Relaxed structures from a DFT study of a Si dangling bond (backed by three Si, a model of the Pb1 centre) near the interface of SiO2 on Si(001) (model 2)

They can include metastable forms and reference structures, such as a clean host or a free molecule. Learned potentials proposed many of the starting structures, and made any amorphous part.

A reaction's end (H7O84Si167, charge +1), relaxed in r2SCAN:
258
Lattice="12.1738 0 0 0 12.1738 0 0.0833 -0.0539 29.9199" pbc="T T T"
H 12.032 8.15 0.104
Si 9.021 6.926 0.216
Si 7.018 10.742 0.531
Si 4.098 5.226 0.666
O 7.81 7.914 0.651
Si 0.929 0.398 0.819
O 8.566 5.545 0.919
O 3.767 6.763 1.044
H 3.518 1.221 1.09
Si 10.029 2.982 1.096
O 2.031 11.403 1.131
Si 4.904 1.746 1.206
Si 11.074 7.734 1.187
Si 10.901 11.64 1.246
Si 12.169 4.063 1.268
Si 7.29 8.835 1.933
O 2.956 9.079 1.871
Si 6.137 0.043 2.207
Si 8.707 4.57 2.232
Si 1.137 2.305 2.321
Si 4.724 3.737 2.367
Si 3.514 7.633 2.411
Si 2.505 10.55 2.448
Si 9.908 1.129 2.489
Si 12.053 6.046 2.498
Si 10.982 9.68 2.492
Si 6.721 4.256 3.54
Si 5.569 7.984 3.494
Si 7.913 0.647 3.639
Si 9.008 9.175 3.619
Si 4.343 11.481 3.609
Si 2.954 2.994 3.693
Si 1.793 6.67 3.73
Si 10.245 5.435 3.828
Si 0.641 10.218 3.841
Si 11.631 1.798 3.884
Si 6.116 6.115 4.895
Si 3.67 1.145 4.98
Si 7.295 2.462 4.995
Si 9.627 7.339 5.046
Si 4.923 9.698 5.011
Si 8.476 10.98 5.022
Si 2.382 4.824 5.065
Si 0.039 12.096 5.142
Si 10.958 3.639 5.169
Si 1.207 8.424 5.185
Si 4.283 5.468 6.316
Si 1.887 0.553 6.426
Si 5.476 1.815 6.357
Si 9.096 3.02 6.434
Si 7.843 6.691 6.405
Si 11.485 7.876 6.441
Si 3.095 9.083 6.411
Si 6.689 10.343 6.405
Si 10.321 11.526 6.408
Si 0.604 4.258 6.495
Si 6.086 -0.004 7.743
Si 4.873 3.646 7.722
Si 9.727 1.18 7.768
Si 1.241 2.387 7.78
Si 8.489 4.863 7.769
Si 12.131 6.078 7.825
Si 3.671 7.261 7.753
Si 7.269 8.518 7.772
Si 10.925 9.718 7.788
Si 2.475 10.909 7.782
Si 7.91 0.571 9.117
Si 11.574 1.766 9.124
Si 3.059 3.028 9.123
Si 6.678 4.239 9.132
Si 1.824 6.705 9.127
Si 5.457 7.906 9.139
Si 9.097 9.109 9.131
Si 0.612 10.321 9.12
Si 4.284 11.561 9.129
Si 10.308 5.45 9.16
Si 3.661 1.194 10.499
Si 7.281 2.379 10.471
Si 10.936 3.588 10.469
Si 2.434 4.865 10.463
Si 6.091 6.089 10.483
Si 9.718 7.307 10.496
Si 1.218 8.526 10.512
Si 4.864 9.746 10.498
Si 8.518 10.935 10.498
Si 12.187 12.123 10.517
Si 9.11 2.95 11.82
Si 0.594 4.24 11.794
Si 4.265 5.474 11.823
Si 1.852 0.556 11.88
Si 5.478 1.783 11.873
Si 7.904 6.721 11.858
Si 11.537 7.929 11.859
Si 3.037 9.177 11.872
Si 6.689 10.359 11.851
Si 10.356 11.493 11.877
Si 1.244 2.432 13.144
Si 8.495 4.817 13.098
Si 12.117 6.061 13.135
Si 3.681 7.328 13.148
Si 9.706 1.126 13.216
Si 4.897 3.65 13.181
Si 7.346 8.591 13.227
Si 10.974 9.712 13.329
Si 6.028 12.119 13.27
Si 2.425 10.936 13.356
Si 1.794 6.73 14.385
Si 11.594 1.786 14.454
Si 3.076 3.03 14.505
Si 6.735 4.261 14.532
Si 10.266 5.419 14.47
Si 5.512 7.951 14.517
Si 7.865 0.511 14.605
Si 9.131 9.156 14.711
Si 0.593 10.338 14.772
Si 4.262 11.495 14.756
Si 2.538 4.974 15.695
Si 10.968 3.592 15.78
Si 6.347 6.194 15.822
Si 7.396 2.44 15.856
Si 9.397 7.104 15.88
Si 12.146 0.137 16.021
Si 3.663 1.277 15.968
Si 1.151 8.34 15.98
Si 4.855 9.562 16.12
Si 8.485 10.977 16.162
O 7.862 6.644 16.442
Si 0.607 4.474 16.953
Si 4.217 6.023 17.037
Si 11.481 7.278 17.141
Si 5.563 1.985 17.203
Si 9.349 2.597 17.188
Si 10.097 0.27 17.25
Si 1.791 0.898 17.348
Si 3.206 8.216 17.292
Si 6.746 9.949 17.545
O 12.12 5.843 17.608
O 5.308 3.324 18.093
H 2.158 11.936 18.232
O 6.037 0.845 18.252
Si 1.453 2.987 18.512
O 11.331 8.071 18.545
O 9.141 3.364 18.651
Si 4.258 4.393 18.709
O 2.999 8.529 18.898
O 2.88 3.596 19.046
Si 6.026 11.604 19.017
O 9.898 10.164 19.182
O 8.828 7.845 19.441
Si 7.273 8.385 19.353
Si 10.483 11.656 19.408
O 6.25 7.111 19.491
Si 10.236 8.643 19.562
O 4.53 11.376 19.612
O 0.462 2.911 19.796
O 12.055 11.68 19.864
O 4.864 4.931 20.111
Si 8.902 3.211 20.249
O 7.062 11.696 20.267
O 7.885 1.987 20.517
Si 2.941 8.336 20.505
H 7.039 9.197 20.57
O 9.645 0.077 20.666
Si 5.375 6.363 20.652
O 2.328 0.042 20.794
Si 8.114 0.472 21.032
O 10.306 2.895 20.983
O 8.245 4.513 20.968
O 4.072 7.273 21.003
O 1.443 7.916 20.953
O 10.969 8.67 20.995
Si 3.652 11.281 20.96
Si 11.891 2.744 21.209
O 3.241 9.747 21.217
Si 0.754 12.105 21.173
Si 12.197 7.912 21.724
O 0.161 1.302 21.788
O 11.716 6.372 21.805
O 6.312 6.01 21.939
O 4.552 11.739 22.217
O 0.141 3.847 22.3
Si 7.353 4.81 22.298
O 0.677 10.967 22.295
H 7.926 0.352 22.48
O 6.604 3.438 22.762
Si 12.021 5.285 22.941
O 0.119 8.621 23.194
O 8.274 5.251 23.568
Si 12.23 10.203 23.552
O 1.17 5.797 23.711
Si 4.597 0.028 23.753
O 4.972 1.592 23.751
O 10.722 10.756 23.774
O 10.848 5.303 24.038
Si 6.129 2.648 24.091
O 3.137 11.949 24.416
Si 9.439 4.806 24.604
O 5.697 11.404 24.616
O 9.552 3.192 24.726
O 8.211 10.678 24.749
O 7.341 1.849 24.828
O 6.356 8.892 24.932
O 0.964 10.49 24.877
O 3.285 5.261 25.003
O 5.68 6.35 24.961
Si 9.734 11.12 24.998
O 5.501 3.736 25.104
Si 1.696 5.354 25.147
O 9.692 0.557 25.221
Si 6.735 10.413 25.325
Si 8.846 1.926 25.432
O 1.074 3.896 25.516
Si 4.791 5.112 25.497
Si 2.388 10.995 25.472
O 3.324 9.722 25.845
Si 6.095 7.619 25.869
O 9.216 5.474 26.07
O 10.306 10.199 26.205
O 1.267 6.491 26.255
O 7.414 7.283 26.741
O 0.458 1.562 26.829
O 2.913 2.401 26.755
Si 1.386 2.904 26.76
O 4.88 7.92 26.898
O 2.153 11.747 26.884
O 8.781 2.235 27.017
O 6.679 10.547 26.96
O 4.743 5.175 27.116
H 3.663 2.779 27.228
Si 3.769 9.022 27.238
Si 8.299 6.042 27.272
Si 1.111 7.494 27.481
O 12.022 8.514 27.464
Si 11.115 9.904 27.55
Si 0.918 0.234 27.676
O 7.318 4.842 27.769
O 2.448 8.295 27.866
O 12.015 11.213 27.855
O 1.03 3.841 28.035
O 5.449 2.94 28.084
O 5.517 0.308 28.245
Si 5.786 4.531 28.156
O 4.423 10.068 28.292
Si 5.845 10.882 28.337
O 9.277 0.141 28.484
Si 8.879 1.713 28.525
O 9.182 6.588 28.529
O 10.011 9.778 28.749
O 0.898 6.371 28.815
Si 5.87 1.683 29.034
O 1.271 0.757 29.173
O 7.464 1.825 29.294
O 9.89 2.629 29.398
Si 1.311 4.671 29.351
O 5.484 5.147 29.613
H 0.492 6.902 29.569
Si 9.381 11.084 29.576
O 2.889 4.679 29.69

A reaction's end (H7O84Si167, charge +1), relaxed in r2SCAN:
258
Lattice="12.1738 0 0 0 12.1738 0 0.0833 -0.0539 29.9199" pbc="T T T"
H 11.981 8.387 0.145
Si 8.965 6.898 0.205
Si 7.02 10.748 0.526
O 7.786 7.91 0.648
Si 4.087 5.245 0.651
Si 0.943 0.416 0.813
O 8.527 5.525 0.916
H 3.52 1.219 1.102
Si 10.045 2.988 1.089
O 3.822 6.791 1.05
O 2.031 11.412 1.139
Si 4.904 1.753 1.204
Si 0.009 4.077 1.206
Si 10.907 11.661 1.229
Si 10.973 7.661 1.344
Si 7.281 8.843 1.932
O 2.956 9.089 1.877
Si 6.144 0.052 2.202
Si 8.697 4.553 2.235
Si 1.133 2.33 2.303
Si 4.719 3.751 2.353
Si 3.532 7.648 2.409
Si 9.915 1.137 2.491
Si 12.087 5.995 2.526
Si 11.003 9.711 2.491
Si 2.517 10.564 2.452
Si 6.712 4.253 3.54
Si 5.574 7.995 3.508
Si 7.918 0.651 3.635
Si 9.015 9.167 3.607
Si 4.355 11.491 3.611
Si 2.956 3 3.682
Si 1.816 6.678 3.738
Si 10.232 5.438 3.827
Si 11.643 1.806 3.876
Si 0.659 10.227 3.851
Si 6.12 6.117 4.896
Si 3.672 1.154 4.976
Si 7.296 2.463 4.996
Si 4.929 9.709 5.018
Si 8.488 10.984 5.014
Si 2.391 4.822 5.067
Si 9.63 7.341 5.051
Si 0.043 12.108 5.142
Si 10.963 3.641 5.166
Si 1.215 8.427 5.19
Si 4.289 5.472 6.319
Si 1.894 0.557 6.426
Si 5.478 1.817 6.357
Si 9.098 3.025 6.431
Si 7.844 6.695 6.408
Si 11.491 7.879 6.443
Si 3.102 9.089 6.416
Si 6.7 10.346 6.404
Si 10.328 11.53 6.407
Si 0.608 4.263 6.493
Si 6.093 0 7.742
Si 4.878 3.649 7.724
Si 9.731 1.185 7.766
Si 1.244 2.391 7.778
Si 8.494 4.866 7.77
Si 12.135 6.081 7.826
Si 3.676 7.264 7.755
Si 7.273 8.522 7.774
Si 10.929 9.722 7.789
Si 2.479 10.915 7.785
Si 7.915 0.576 9.117
Si 11.578 1.769 9.123
Si 3.062 3.032 9.122
Si 6.683 4.242 9.132
Si 1.828 6.708 9.128
Si 5.461 7.91 9.141
Si 9.101 9.112 9.132
Si 0.616 10.325 9.121
Si 4.291 11.563 9.128
Si 10.312 5.453 9.162
Si 3.665 1.197 10.498
Si 7.285 2.382 10.473
Si 10.939 3.591 10.47
Si 2.437 4.867 10.464
Si 6.096 6.092 10.484
Si 9.722 7.31 10.498
Si 1.221 8.528 10.513
Si 4.867 9.75 10.5
Si 8.522 10.939 10.498
Si 12.19 12.126 10.517
Si 9.114 2.953 11.821
Si 0.597 4.242 11.794
Si 4.269 5.477 11.823
Si 1.856 0.558 11.88
Si 5.481 1.786 11.874
Si 7.907 6.724 11.859
Si 11.541 7.932 11.86
Si 3.04 9.18 11.873
Si 6.693 10.362 11.852
Si 10.359 11.496 11.878
Si 1.247 2.434 13.144
Si 8.498 4.819 13.099
Si 12.12 6.063 13.136
Si 3.684 7.33 13.148
Si 9.709 1.129 13.217
Si 4.9 3.652 13.182
Si 7.349 8.594 13.228
Si 10.977 9.714 13.33
Si 6.031 12.122 13.271
Si 2.428 10.939 13.356
Si 1.798 6.732 14.384
Si 11.597 1.788 14.455
Si 3.079 3.032 14.505
Si 6.738 4.263 14.533
Si 10.269 5.421 14.471
Si 5.514 7.953 14.517
Si 7.868 0.513 14.606
Si 9.134 9.159 14.713
Si 0.596 10.34 14.772
Si 4.265 11.496 14.757
Si 2.541 4.975 15.696
Si 10.97 3.594 15.781
Si 6.349 6.196 15.823
Si 7.398 2.442 15.858
Si 9.4 7.106 15.88
Si 12.147 0.138 16.023
Si 3.665 1.278 15.968
Si 1.155 8.342 15.979
Si 4.858 9.564 16.121
Si 8.487 10.979 16.164
O 7.865 6.646 16.441
Si 0.609 4.476 16.954
Si 4.219 6.025 17.037
Si 11.484 7.281 17.14
Si 5.564 1.985 17.203
Si 9.351 2.599 17.191
Si 10.1 0.272 17.254
Si 1.793 0.9 17.349
Si 3.209 8.217 17.293
Si 6.748 9.95 17.547
O 12.122 5.845 17.606
O 5.309 3.325 18.091
H 2.16 11.939 18.233
O 6.035 0.843 18.25
Si 1.454 2.988 18.513
O 11.334 8.078 18.541
O 9.143 3.368 18.652
Si 4.26 4.393 18.709
O 2.999 8.528 18.898
O 2.881 3.597 19.044
Si 6.025 11.603 19.02
O 9.896 10.163 19.182
O 8.833 7.841 19.434
Si 7.278 8.383 19.354
Si 10.484 11.655 19.413
O 6.252 7.111 19.492
Si 10.239 8.643 19.561
O 4.528 11.373 19.613
O 0.46 2.908 19.792
O 12.056 11.676 19.867
O 4.866 4.931 20.11
Si 8.903 3.212 20.25
O 7.061 11.697 20.268
O 7.887 1.986 20.511
Si 2.94 8.333 20.506
H 7.049 9.196 20.57
O 9.644 0.074 20.669
Si 5.376 6.363 20.654
O 2.328 0.039 20.797
O 1.442 7.911 20.95
Si 8.113 0.473 21.033
O 10.307 2.893 20.983
O 8.244 4.51 20.97
O 4.073 7.272 21.001
O 10.97 8.669 20.993
Si 3.652 11.278 20.963
Si 11.893 2.744 21.209
O 3.24 9.745 21.217
Si 0.754 12.102 21.177
Si 12.196 7.907 21.725
O 0.161 1.301 21.787
O 11.713 6.369 21.802
O 6.312 6.007 21.939
O 4.555 11.734 22.217
O 0.146 3.847 22.295
Si 7.349 4.804 22.3
O 0.674 10.966 22.301
H 7.924 0.355 22.482
O 6.598 3.432 22.758
Si 12.024 5.284 22.941
O 0.119 8.618 23.192
O 8.267 5.241 23.573
Si 12.231 10.198 23.559
O 4.967 1.587 23.749
O 1.165 5.802 23.711
Si 4.597 0.023 23.755
O 10.722 10.749 23.785
O 10.841 5.294 24.029
Si 6.121 2.647 24.09
O 3.139 11.933 24.415
Si 9.439 4.795 24.601
O 5.705 11.406 24.615
O 9.55 3.182 24.725
O 7.334 1.849 24.828
O 8.213 10.66 24.756
O 6.343 8.888 24.934
O 0.966 10.485 24.881
O 3.267 5.253 25.005
O 5.661 6.35 24.96
Si 9.734 11.108 25.009
O 5.494 3.739 25.097
O 9.681 0.547 25.23
Si 1.678 5.388 25.165
Si 6.733 10.406 25.327
Si 8.839 1.919 25.432
Si 4.772 5.109 25.493
Si 2.389 10.988 25.479
O 1.037 3.939 25.55
Si 6.079 7.616 25.871
O 3.326 9.722 25.864
O 9.216 5.465 26.069
O 1.272 6.557 26.231
O 10.306 10.189 26.219
O 2.898 2.424 26.72
O 7.408 7.276 26.732
O 0.447 1.578 26.834
Si 1.37 2.931 26.779
O 4.878 7.917 26.911
O 2.148 11.758 26.879
O 8.771 2.233 27.018
O 6.679 10.544 26.963
O 4.735 5.17 27.113
H 3.638 2.782 27.221
Si 8.29 6.034 27.259
Si 3.754 9.009 27.258
O 12.037 8.521 27.519
Si 1.111 7.446 27.562
Si 11.134 9.898 27.556
Si 0.913 0.248 27.668
O 7.313 4.838 27.768
O 2.448 8.296 27.9
O 12.008 11.229 27.857
O 5.448 2.934 28.079
O 1.043 3.821 28.083
O 5.511 0.302 28.247
Si 5.778 4.526 28.15
O 4.424 10.061 28.305
Si 5.838 10.877 28.334
O 9.273 0.137 28.48
Si 8.873 1.71 28.524
O 9.168 6.585 28.528
O 0.894 6.378 28.814
O 10.03 9.775 28.767
Si 5.865 1.679 29.029
O 1.281 0.759 29.168
O 7.459 1.814 29.297
Si 1.285 4.823 29.299
O 9.882 2.624 29.399
O 5.48 5.14 29.608
Si 9.383 11.084 29.571
O 2.863 4.73 29.71
H 0.12 7.564 29.914

A reaction's end (H7O84Si167, charge +1), relaxed in r2SCAN:
258
Lattice="12.1738 0 0 0 12.1738 0 0.0833 -0.0539 29.9199" pbc="T T T"
H 12.151 8.186 0.081
Si 9.116 6.97 0.209
Si 6.985 10.741 0.547
Si 4.1 5.219 0.675
O 7.883 7.929 0.656
Si 0.932 0.392 0.831
O 8.659 5.558 0.849
O 3.78 6.763 1.041
H 3.519 1.234 1.086
Si 10.06 2.998 1.09
Si 11.198 7.758 1.13
O 2.035 11.399 1.142
Si 4.904 1.759 1.221
Si 0.027 4.076 1.25
Si 10.902 11.633 1.276
Si 7.316 8.829 1.937
O 2.973 9.083 1.877
Si 6.127 0.049 2.224
Si 8.736 4.6 2.195
Si 1.137 2.312 2.316
Si 4.73 3.747 2.384
Si 3.522 7.63 2.408
Si 9.91 1.146 2.488
Si 12.07 6.053 2.483
Si 10.992 9.655 2.491
Si 2.507 10.546 2.459
Si 6.743 4.277 3.518
Si 5.578 7.981 3.488
Si 7.919 0.653 3.638
Si 9.02 9.182 3.626
Si 4.34 11.484 3.622
Si 2.955 2.992 3.697
Si 1.8 6.669 3.728
Si 10.26 5.456 3.809
Si 0.639 10.217 3.845
Si 11.638 1.802 3.884
Si 6.126 6.118 4.892
Si 3.673 1.15 4.988
Si 7.306 2.479 4.982
Si 9.631 7.342 5.046
Si 4.934 9.696 5.01
Si 8.484 10.988 5.022
Si 2.388 4.826 5.065
Si 0.044 12.1 5.142
Si 10.961 3.653 5.155
Si 1.216 8.422 5.184
Si 5.487 1.826 6.35
Si 4.291 5.47 6.312
Si 1.889 0.556 6.429
Si 9.105 3.028 6.426
Si 7.849 6.695 6.405
Si 11.492 7.879 6.44
Si 3.102 9.084 6.409
Si 6.696 10.347 6.404
Si 10.328 11.531 6.41
Si 0.606 4.263 6.489
Si 6.093 0.004 7.737
Si 4.88 3.651 7.721
Si 3.678 7.262 7.75
Si 9.733 1.187 7.764
Si 1.242 2.393 7.777
Si 8.495 4.866 7.767
Si 12.135 6.081 7.823
Si 7.275 8.522 7.771
Si 10.931 9.72 7.787
Si 2.481 10.911 7.78
Si 7.916 0.576 9.114
Si 11.578 1.77 9.123
Si 3.063 3.032 9.118
Si 6.684 4.242 9.13
Si 1.829 6.706 9.123
Si 5.462 7.909 9.136
Si 9.102 9.111 9.13
Si 0.617 10.323 9.118
Si 4.291 11.566 9.123
Si 10.312 5.453 9.159
Si 3.664 1.198 10.495
Si 7.285 2.381 10.469
Si 10.939 3.591 10.468
Si 2.438 4.867 10.46
Si 6.096 6.092 10.48
Si 9.722 7.309 10.494
Si 1.223 8.527 10.509
Si 4.868 9.75 10.493
Si 8.523 10.938 10.495
Si 12.191 12.125 10.513
Si 9.114 2.953 11.818
Si 0.598 4.243 11.791
Si 4.269 5.476 11.82
Si 6.693 10.361 11.847
Si 1.856 0.559 11.877
Si 5.481 1.786 11.87
Si 7.907 6.723 11.856
Si 11.542 7.931 11.856
Si 3.041 9.18 11.868
Si 10.36 11.495 11.874
Si 1.247 2.434 13.141
Si 8.499 4.818 13.096
Si 12.12 6.063 13.134
Si 3.684 7.329 13.144
Si 9.709 1.128 13.213
Si 4.9 3.652 13.178
Si 7.349 8.592 13.223
Si 10.978 9.713 13.325
Si 6.03 12.12 13.266
Si 2.428 10.938 13.352
Si 1.798 6.731 14.383
Si 11.597 1.788 14.451
Si 3.079 3.032 14.502
Si 6.738 4.263 14.529
Si 10.269 5.421 14.469
Si 5.514 7.951 14.514
Si 7.866 0.511 14.599
Si 9.135 9.155 14.706
Si 0.597 10.339 14.768
Si 4.264 11.496 14.753
Si 2.54 4.975 15.694
Si 10.97 3.593 15.778
Si 6.35 6.196 15.82
Si 7.395 2.439 15.85
Si 9.4 7.105 15.878
Si 12.149 0.137 16.018
Si 3.664 1.278 15.965
Si 1.155 8.342 15.977
Si 4.856 9.562 16.116
Si 8.486 10.976 16.155
O 7.865 6.647 16.442
Si 0.608 4.476 16.953
Si 4.219 6.025 17.035
Si 11.485 7.28 17.137
Si 10.098 0.267 17.244
Si 5.564 1.985 17.199
Si 9.348 2.595 17.18
Si 1.792 0.902 17.346
Si 3.208 8.217 17.291
Si 6.749 9.947 17.539
O 12.121 5.845 17.608
O 5.311 3.323 18.093
O 6.035 0.843 18.249
H 2.158 11.943 18.233
Si 1.455 2.991 18.512
O 11.336 8.076 18.542
O 9.131 3.364 18.643
Si 4.261 4.393 18.705
O 2.998 8.53 18.899
O 2.883 3.597 19.046
Si 6.024 11.6 19.009
O 9.891 10.156 19.191
Si 7.277 8.383 19.345
O 8.83 7.833 19.432
Si 10.478 11.65 19.401
O 6.249 7.113 19.486
Si 10.236 8.635 19.559
O 4.526 11.37 19.604
O 0.468 2.915 19.801
O 12.051 11.667 19.858
O 4.868 4.93 20.109
Si 8.895 3.208 20.238
O 7.055 11.693 20.265
O 7.876 1.986 20.512
Si 2.943 8.335 20.505
Si 5.376 6.364 20.647
H 7.051 9.194 20.565
O 9.641 0.077 20.658
O 2.324 0.032 20.797
Si 8.109 0.471 21.023
O 10.299 2.882 20.968
O 8.246 4.511 20.962
O 4.072 7.271 21.002
O 1.445 7.916 20.958
O 10.964 8.65 20.997
Si 3.654 11.278 20.954
Si 11.882 2.733 21.202
O 3.246 9.745 21.221
Si 0.748 12.095 21.165
Si 12.197 7.901 21.725
O 0.151 1.29 21.78
O 11.731 6.358 21.814
O 6.315 6.013 21.934
O 4.56 11.746 22.205
O 0.112 3.823 22.313
Si 7.353 4.812 22.29
O 0.661 10.96 22.292
H 7.926 0.35 22.473
O 6.605 3.442 22.758
Si 12.024 5.267 22.949
O 0.111 8.613 23.198
Si 12.218 10.195 23.547
O 8.277 5.256 23.559
Si 4.589 0.036 23.74
O 4.967 1.599 23.747
O 1.193 5.74 23.708
O 10.701 10.736 23.774
Si 6.13 2.65 24.085
O 10.853 5.314 24.053
O 3.118 11.952 24.38
Si 9.435 4.828 24.608
O 5.678 11.411 24.62
O 7.343 1.843 24.813
O 9.541 3.216 24.763
O 8.185 10.669 24.763
O 0.944 10.496 24.877
O 5.646 6.359 24.975
O 6.312 8.894 24.978
Si 9.705 11.13 24.976
O 5.526 3.739 25.11
O 3.276 5.206 25.07
O 9.682 0.562 25.208
Si 1.687 5.335 25.167
Si 6.703 10.417 25.344
Si 8.835 1.933 25.438
Si 2.385 10.996 25.442
Si 4.797 5.096 25.526
O 1.022 3.912 25.592
O 3.324 9.723 25.804
Si 6.032 7.619 25.907
O 9.198 5.539 26.058
O 1.265 6.556 26.19
O 10.284 10.21 26.203
O 2.918 2.394 26.68
O 0.463 1.507 26.818
Si 1.38 2.871 26.79
O 7.348 7.289 26.797
O 4.789 7.903 26.916
O 2.187 11.732 26.869
O 8.761 2.213 27.026
O 6.658 10.563 26.977
O 4.807 5.178 27.142
H 3.639 2.719 27.231
Si 3.707 9.047 27.226
Si 8.301 6.081 27.289
O 11.803 8.316 27.546
Si 1.172 7.32 27.587
Si 11.026 9.975 27.578
Si 0.955 0.202 27.674
O 7.38 4.866 27.846
H 11.064 7.709 27.794
O 2.316 8.409 27.834
O 12.102 11.108 27.848
O 5.512 2.942 28.096
O 1.067 3.693 28.132
Si 5.835 4.533 28.197
O 5.489 0.314 28.265
O 4.382 10.082 28.276
Si 5.81 10.888 28.35
O 9.325 0.138 28.495
Si 8.893 1.707 28.538
O 9.271 6.691 28.476
O 0.979 6.253 28.765
O 9.958 9.793 28.766
Si 5.884 1.679 29.058
O 1.276 0.711 29.17
O 7.483 1.767 29.319
Si 1.328 4.717 29.333
O 9.895 2.642 29.391
O 5.511 5.142 29.648
Si 9.346 11.112 29.633
O 2.916 4.645 29.703
